Relaxed point defects in MoTi2CoTc2 (P-3m1)

Each is one defect in a periodic cell, named by the atoms that it adds and removes. Nearby atoms may have rearranged, and its site needn't be the most stable one. Unless it was free, the lattice is the bulk crystal's, which may come from another functional.

One Ti vacancy (Co12Mo12Tc24Ti23, net moment 14.9 μB), relaxed in r2SCAN:
71
Lattice="8.6671 0 -5.2963 -4.3336 7.506 -5.2963 4.3336 7.506 5.2963" pbc="T T T"
Co 4.334 7.497 -7.954
Ti 4.334 5.006 -7.095
Ti 2.167 8.759 -7.092
Ti 6.499 8.756 -7.092
Tc 4.334 10.008 -6.276
Tc 2.165 6.256 -6.202
Tc 6.517 6.251 -6.204
Mo 6.52 3.74 -5.317
Mo 0.001 7.505 -5.325
Mo 4.335 7.503 -5.312
Mo 6.502 11.262 -5.312
Tc 6.547 1.278 -4.41
Tc 0.001 4.991 -4.401
Tc 4.352 4.995 -4.427
Tc 8.668 4.95 -4.41
Tc -2.214 8.783 -4.41
Tc 2.177 8.762 -4.426
Tc 6.491 8.764 -4.426
Tc 4.333 12.498 -4.426
Tc 8.666 12.53 -4.427
Tc 8.667 2.502 -3.574
Ti 4.328 2.492 -3.534
Ti -2.156 6.255 -3.534
Ti 2.154 6.256 -3.523
Ti 6.503 6.257 -3.54
Ti 0.001 10.004 -3.54
Ti 4.334 10.008 -3.51
Ti 8.673 9.996 -3.523
Ti 6.497 13.762 -3.54
Co 2.186 3.764 -2.664
Co 6.492 3.757 -2.657
Co 0 7.49 -2.67
Co 4.332 7.503 -2.664
Co 8.68 7.514 -2.67
Co 2.165 11.261 -2.664
Co 6.503 11.259 -2.664
Co 10.815 11.271 -2.664
Ti 2.104 1.286 -1.757
Ti 0.001 4.932 -1.757
Ti 4.336 5.002 -1.799
Ti 8.668 5.003 -1.796
Ti 2.167 8.756 -1.789
Ti 6.501 8.758 -1.789
Ti 10.896 8.794 -1.757
Ti -0.002 12.509 -1.799
Ti 4.332 12.51 -1.789
Tc 4.322 2.49 -0.907
Tc 2.152 6.25 -0.901
Tc 6.502 6.256 -0.906
Tc 10.829 6.271 -0.907
Tc 0 10.006 -0.906
Tc 4.334 10.008 -0.888
Tc 8.679 9.997 -0.901
Tc 2.17 13.776 -0.901
Mo 0.001 0.023 -0.021
Mo 2.146 3.743 -0.021
Mo 6.497 3.753 -0.016
Mo 0 7.508 -0.029
Mo 4.329 7.504 -0.013
Mo 8.666 7.505 -0.029
Mo 2.167 11.264 -0.013
Mo 6.504 11.256 -0.013
Tc 4.316 4.993 0.869
Tc 2.178 8.764 0.896
Tc 6.488 8.763 0.896
Ti 2.161 6.264 1.762
Ti 6.508 6.266 1.773
Ti 4.334 10.008 1.815
Co 2.174 3.758 2.639
Co 4.333 7.483 2.633
Co 8.653 7.513 2.627

One Mo vacancy (Co12Mo11Tc24Ti24, net moment 13.7 μB), relaxed in r2SCAN:
71
Lattice="8.6671 0 -5.2963 -4.3336 7.506 -5.2963 4.3336 7.506 5.2963" pbc="T T T"
Co 4.333 7.528 -7.943
Ti 4.332 4.995 -7.114
Ti 2.155 8.742 -7.086
Ti 6.505 8.749 -7.084
Tc 2.178 6.243 -6.209
Tc 6.485 6.246 -6.21
Tc 4.349 10.014 -6.185
Mo 6.499 3.744 -5.295
Mo -0.011 7.495 -5.285
Mo 4.337 7.504 -5.301
Mo 8.664 7.512 -5.285
Mo 2.171 11.254 -5.296
Mo 6.523 11.268 -5.292
Tc 8.665 14.962 -5.288
Tc 6.498 1.243 -4.401
Tc -0.006 5.007 -4.404
Tc 4.332 4.999 -4.419
Tc 8.661 4.999 -4.408
Tc -2.168 8.746 -4.398
Tc 2.166 8.751 -4.407
Tc 6.505 8.755 -4.403
Tc 4.344 12.512 -4.399
Ti -2.261 6.219 -3.568
Ti 8.668 10.081 -3.551
Ti 6.592 13.725 -3.567
Ti 4.33 2.496 -3.516
Ti 8.666 2.492 -3.52
Ti 2.163 6.251 -3.519
Ti 6.5 6.254 -3.518
Ti -0.001 10.011 -3.52
Ti 4.33 10.003 -3.512
Co -0.019 7.491 -2.651
Co 2.164 11.258 -2.654
Co -2.149 3.737 -2.638
Co 2.162 3.748 -2.643
Co 6.501 3.747 -2.648
Co 4.332 7.504 -2.646
Co 8.666 7.52 -2.644
Co 6.482 11.244 -2.64
Co 4.351 14.998 -2.647
Ti 2.158 1.24 -1.765
Ti -0.013 5.018 -1.788
Ti 4.332 5.002 -1.777
Ti 8.669 4.998 -1.774
Ti 2.165 8.755 -1.774
Ti 6.512 8.753 -1.783
Ti 10.834 8.751 -1.772
Ti 4.342 12.511 -1.783
Ti 0 12.513 -1.713
Tc -0.002 2.472 -0.88
Tc 4.33 2.495 -0.888
Tc 10.859 6.245 -0.881
Tc 2.162 6.252 -0.888
Tc 6.502 6.252 -0.888
Tc 0 10.027 -0.884
Tc 4.317 10.014 -0.882
Tc 8.668 10.015 -0.906
Tc 2.143 13.748 -0.882
Mo 2.16 3.745 0
Mo 4.331 7.508 0.007
Mo 8.679 7.497 0.013
Mo 2.147 11.271 0.004
Mo 6.496 11.257 0.002
Tc 4.332 5.001 0.903
Tc 2.159 8.757 0.903
Tc 6.501 8.754 0.896
Ti 2.167 6.249 1.782
Ti 6.502 6.244 1.782
Ti 4.335 10.005 1.796
Co 2.17 3.751 2.64
Co 4.333 7.496 2.65

One Tc vacancy (Co12Mo12Tc23Ti24, net moment 13.2 μB), relaxed in r2SCAN:
71
Lattice="8.6671 0 -5.2963 -4.3336 7.506 -5.2963 4.3336 7.506 5.2963" pbc="T T T"
Co 4.333 7.483 -7.955
Ti 4.332 5.002 -7.083
Ti 2.234 8.796 -7.043
Ti 6.433 8.795 -7.043
Tc 2.166 6.265 -6.197
Tc 6.501 6.26 -6.192
Mo 2.17 3.757 -5.298
Mo 6.502 3.757 -5.298
Mo 0.007 7.512 -5.307
Mo 4.335 7.538 -5.306
Mo 2.194 11.242 -5.306
Mo 6.472 11.244 -5.306
Tc 6.513 1.257 -4.388
Tc 0 5.007 -4.407
Tc 4.334 5.024 -4.414
Tc 8.666 4.99 -4.388
Tc -2.178 8.765 -4.388
Tc 2.184 8.769 -4.414
Tc 6.481 8.766 -4.414
Tc 4.335 12.488 -4.414
Tc 8.649 12.5 -4.414
Ti 4.334 10.008 -3.574
Ti 4.341 2.491 -3.514
Ti 8.667 2.502 -3.473
Ti -2.161 6.267 -3.514
Ti 2.169 6.258 -3.524
Ti 6.505 6.253 -3.517
Ti -0.004 10.005 -3.517
Ti 8.663 10.008 -3.524
Ti 6.499 13.766 -3.517
Co 2.169 3.754 -2.651
Co 6.481 3.765 -2.659
Co 4.349 0.011 -2.649
Co -0.018 7.514 -2.649
Co 4.334 7.51 -2.642
Co 8.669 7.486 -2.649
Co 2.17 11.256 -2.642
Co 6.497 11.258 -2.642
Ti 2.169 1.251 -1.778
Ti -0.001 5.006 -1.778
Ti 4.332 5.006 -1.786
Ti 2.169 8.761 -1.776
Ti 6.496 8.757 -1.776
Ti 10.833 8.755 -1.778
Ti 0.003 12.51 -1.786
Ti 4.336 12.506 -1.776
Ti 8.667 4.927 -1.747
Tc 0 2.502 -0.877
Tc 4.338 2.498 -0.896
Tc 2.164 6.253 -0.892
Tc 6.509 6.251 -0.9
Tc 10.829 6.253 -0.896
Tc -0.008 10.002 -0.9
Tc 4.334 10.008 -0.901
Tc 8.67 10.007 -0.892
Tc 2.166 13.764 -0.892
Mo 2.169 3.75 -0.002
Mo -0.008 7.509 -0.011
Mo 4.335 7.501 -0.002
Mo 8.669 7.497 -0.011
Mo 12.997 7.505 -0.002
Mo 2.162 11.26 -0.002
Tc 4.351 4.994 0.883
Tc 2.164 8.755 0.889
Tc 6.503 8.756 0.889
Ti 2.154 6.254 1.782
Ti 6.502 6.252 1.773
Ti 4.334 10.008 1.776
Co 2.187 3.764 2.637
Co 4.334 7.503 2.646
Co 2.165 11.26 2.646

One Co vacancy (Co11Mo12Tc24Ti24, net moment 12.3 μB), relaxed in r2SCAN:
71
Lattice="8.6671 0 -5.2963 -4.3336 7.506 -5.2963 4.3336 7.506 5.2963" pbc="T T T"
Mo 4.334 7.506 -10.556
Co 6.492 3.763 -7.945
Co 0.013 7.508 -7.945
Co 6.496 11.247 -7.945
Ti 4.334 5.053 -7.085
Ti 2.209 8.732 -7.085
Ti 6.458 8.733 -7.085
Tc 6.509 6.249 -6.164
Tc 2.157 6.25 -6.164
Tc 4.334 10.019 -6.164
Mo 2.169 3.756 -5.293
Mo 6.5 3.753 -5.296
Mo 0 7.506 -5.296
Mo 4.334 7.506 -5.333
Mo 8.663 7.506 -5.293
Mo 2.168 11.255 -5.293
Mo 6.5 11.259 -5.296
Tc 6.491 1.257 -4.429
Tc -0.014 5.007 -4.394
Tc 4.333 5.001 -4.401
Tc 8.671 4.99 -4.394
Tc -2.157 8.762 -4.429
Tc 2.165 8.759 -4.401
Tc 6.503 8.758 -4.401
Tc 4.344 12.52 -4.394
Tc 8.667 12.499 -4.429
Ti 4.336 2.503 -3.519
Ti 8.667 2.453 -3.507
Ti -2.209 6.28 -3.507
Ti 2.165 6.257 -3.508
Ti 6.5 6.253 -3.508
Ti -0.001 10.005 -3.519
Ti 4.336 10.009 -3.508
Ti 8.665 10.01 -3.519
Ti 6.543 13.785 -3.507
Co 4.334 7.506 -2.667
Co 6.509 3.743 -2.648
Co 2.167 3.753 -2.648
Co -0.013 7.503 -2.648
Co 8.667 7.506 -2.648
Co 2.167 11.259 -2.648
Co 6.505 11.271 -2.648
Ti 2.168 1.249 -1.789
Ti -0.003 5.003 -1.777
Ti 4.335 5.001 -1.78
Ti 8.669 5.002 -1.777
Ti 2.164 8.757 -1.78
Ti 6.502 8.76 -1.78
Ti 10.835 8.759 -1.789
Ti -0.002 12.509 -1.789
Ti 4.334 12.513 -1.777
Tc 0 2.505 -0.895
Tc 4.348 2.499 -0.902
Tc 2.166 6.254 -0.891
Tc 6.501 6.255 -0.891
Tc 10.831 6.254 -0.895
Tc -0.01 9.998 -0.902
Tc 4.333 10.009 -0.891
Tc 8.663 10.022 -0.902
Tc 2.169 13.759 -0.895
Mo 2.165 3.75 -0.003
Mo 4.334 7.506 0
Mo 8.671 7.506 -0.003
Mo 2.165 11.262 -0.003
Tc 4.334 5.003 0.891
Tc 2.166 8.757 0.891
Tc 6.501 8.758 0.891
Ti 2.166 6.252 1.78
Ti 6.503 6.255 1.78
Ti 4.332 10.01 1.78
Co 4.334 7.506 2.667
